Relaxed point defects in LuScIr2 (P4/mmm)

Each is one defect in a periodic cell, named by the atoms that it adds and removes. Nearby atoms may have rearranged, and its site needn't be the most stable one. Unless it was free, the lattice is the bulk crystal's, which may come from another functional.

One Lu vacancy (Ir24Lu11Sc12), relaxed in r2SCAN:
47
Lattice="6.4994 -3.2497 -6.6494 6.4994 3.2497 6.6494 3.2497 -6.4994 6.6494" pbc="T T T"
Sc 6.502 -3.249 -3.389
Ir 8.135 -4.884 -1.719
Ir 4.866 -1.615 -1.719
Ir 8.139 -1.618 -1.715
Lu 9.754 -6.681 -0.001
Lu 9.762 -3.282 0.005
Lu 3.237 -3.235 -0.001
Lu 6.505 -3.248 -0.01
Lu 6.499 0 0
Lu 9.928 -0.012 0.001
Ir 4.871 -4.878 1.723
Ir 8.141 -4.888 1.732
Ir 11.372 -4.876 1.729
Ir 4.862 -1.611 1.723
Ir 8.142 -1.616 1.726
Ir 8.115 -8.111 1.797
Ir 11.389 -8.106 1.797
Ir 1.637 -1.636 1.794
Ir 11.356 -1.644 1.799
Sc 6.501 -6.504 3.318
Sc 9.753 -6.5 3.336
Sc 12.999 -6.502 3.316
Sc 9.751 -3.251 3.332
Sc 13.001 -3.255 3.33
Sc 3.248 -3.244 3.32
Sc 6.498 -3.249 3.317
Sc 3.25 0.002 3.334
Sc 6.495 0.001 3.313
Sc 9.747 0.004 3.331
Ir 4.892 -4.856 4.85
Ir 8.107 -4.884 4.923
Ir 11.387 -4.889 4.926
Ir 14.612 -4.863 4.856
Ir 4.877 -1.623 4.921
Ir 8.108 -1.611 4.917
Ir 11.378 -1.622 4.926
Ir 4.859 1.606 4.852
Ir 8.134 1.612 4.852
Lu 6.32 -6.488 6.648
Lu 13.011 -3.264 6.65
Lu 6.487 -3.218 6.645
Lu 9.743 -3.251 6.659
Lu 6.495 0.181 6.65
Ir 8.11 -4.882 8.365
Ir 11.382 -4.885 8.368
Ir 8.114 -1.615 8.368
Sc 9.746 -3.251 10.039

One Sc vacancy (Ir24Lu12Sc11), relaxed in r2SCAN:
47
Lattice="6.4994 -3.2497 -6.6494 6.4994 3.2497 6.6494 3.2497 -6.4994 6.6494" pbc="T T T"
Lu 6.499 -3.249 -6.547
Ir 8.143 -4.89 -1.732
Ir 4.856 -1.61 -1.733
Ir 8.143 -1.611 -1.733
Lu 6.5 -3.251 -0.102
Lu 6.504 -6.501 -0.003
Lu 9.745 -6.498 0.003
Lu 3.25 -3.244 0
Lu 9.749 -3.245 0.003
Lu 3.25 -0.006 0
Lu 6.501 -0.005 -0.009
Lu 9.749 -0.005 -0.003
Ir 8.106 -8.109 1.732
Ir 11.393 -8.111 1.735
Ir 4.882 -4.867 1.738
Ir 8.121 -4.867 1.743
Ir 1.643 -1.64 1.733
Ir 4.883 -1.627 1.742
Ir 8.117 -1.625 1.742
Ir 11.355 -1.639 1.733
Ir 11.374 -4.874 1.756
Sc 9.749 -6.599 3.321
Sc 6.504 -6.507 3.323
Sc 12.995 -6.492 3.326
Sc 9.753 -3.257 3.323
Sc 3.245 -3.242 3.326
Sc 6.5 -3.249 3.31
Sc 12.999 -3.15 3.329
Sc 3.159 0.003 3.325
Sc 6.499 0 3.325
Sc 9.84 -0.003 3.324
Ir 4.867 -4.882 4.911
Ir 8.128 -4.876 4.898
Ir 11.374 -4.876 4.893
Ir 14.627 -4.882 4.906
Ir 4.875 -1.619 4.902
Ir 8.123 -1.617 4.9
Ir 11.355 -1.638 4.915
Ir 4.882 1.625 4.907
Ir 8.116 1.627 4.907
Lu 9.754 -3.244 6.645
Lu 6.495 -3.255 6.654
Lu 6.498 0.005 6.658
Ir 8.126 -4.883 8.399
Ir 11.374 -4.88 8.397
Ir 8.12 -1.623 8.401
Sc 9.749 -3.251 9.989

One Ir vacancy (Ir23Lu12Sc12), relaxed in r2SCAN:
47
Lattice="6.4994 -3.2497 -6.6494 6.4994 3.2497 6.6494 3.2497 -6.4994 6.6494" pbc="T T T"
Sc 6.532 -3.216 -3.358
Ir 8.136 -4.878 -1.739
Ir 4.872 -1.613 -1.737
Ir 8.126 -1.622 -1.731
Lu 9.771 -9.724 0.026
Lu 6.503 -6.498 -0.009
Lu 9.769 -6.519 0.021
Lu 6.501 -3.249 -0.003
Lu 9.75 -3.245 0.003
Lu 6.498 -0.002 0.004
Ir 8.118 -8.114 1.742
Ir 4.876 -4.88 1.728
Ir 8.127 -4.872 1.742
Ir 11.371 -4.863 1.739
Ir 1.627 -1.636 1.741
Ir 4.871 -1.628 1.744
Ir 11.379 -1.601 1.744
Ir 8.124 -1.619 1.755
Sc 6.5 -6.497 3.322
Sc 9.777 -6.528 3.291
Sc 12.97 -6.534 3.29
Sc 3.247 -3.258 3.322
Sc 6.497 -3.251 3.329
Sc 9.751 -3.243 3.325
Sc 13.002 -3.25 3.318
Sc 3.221 0.026 3.296
Sc 6.496 -0.002 3.331
Sc 9.753 0.007 3.326
Ir 4.872 -4.878 4.908
Ir 8.13 -4.886 4.902
Ir 11.375 -4.882 4.898
Ir 14.618 -4.887 4.898
Ir 4.861 -1.621 4.905
Ir 8.112 -1.636 4.926
Ir 11.387 -1.613 4.894
Ir 4.877 1.636 4.916
Ir 8.123 1.63 4.915
Lu 9.747 -3.256 6.645
Lu 9.749 -0.004 6.648
Lu 6.479 -6.48 6.675
Lu 13.002 -6.494 6.654
Lu 6.474 -3.276 6.675
Lu 6.496 0 6.654
Ir 8.13 -4.886 8.391
Ir 11.374 -4.874 8.394
Ir 8.12 -1.649 8.388
Sc 9.745 -3.256 9.969
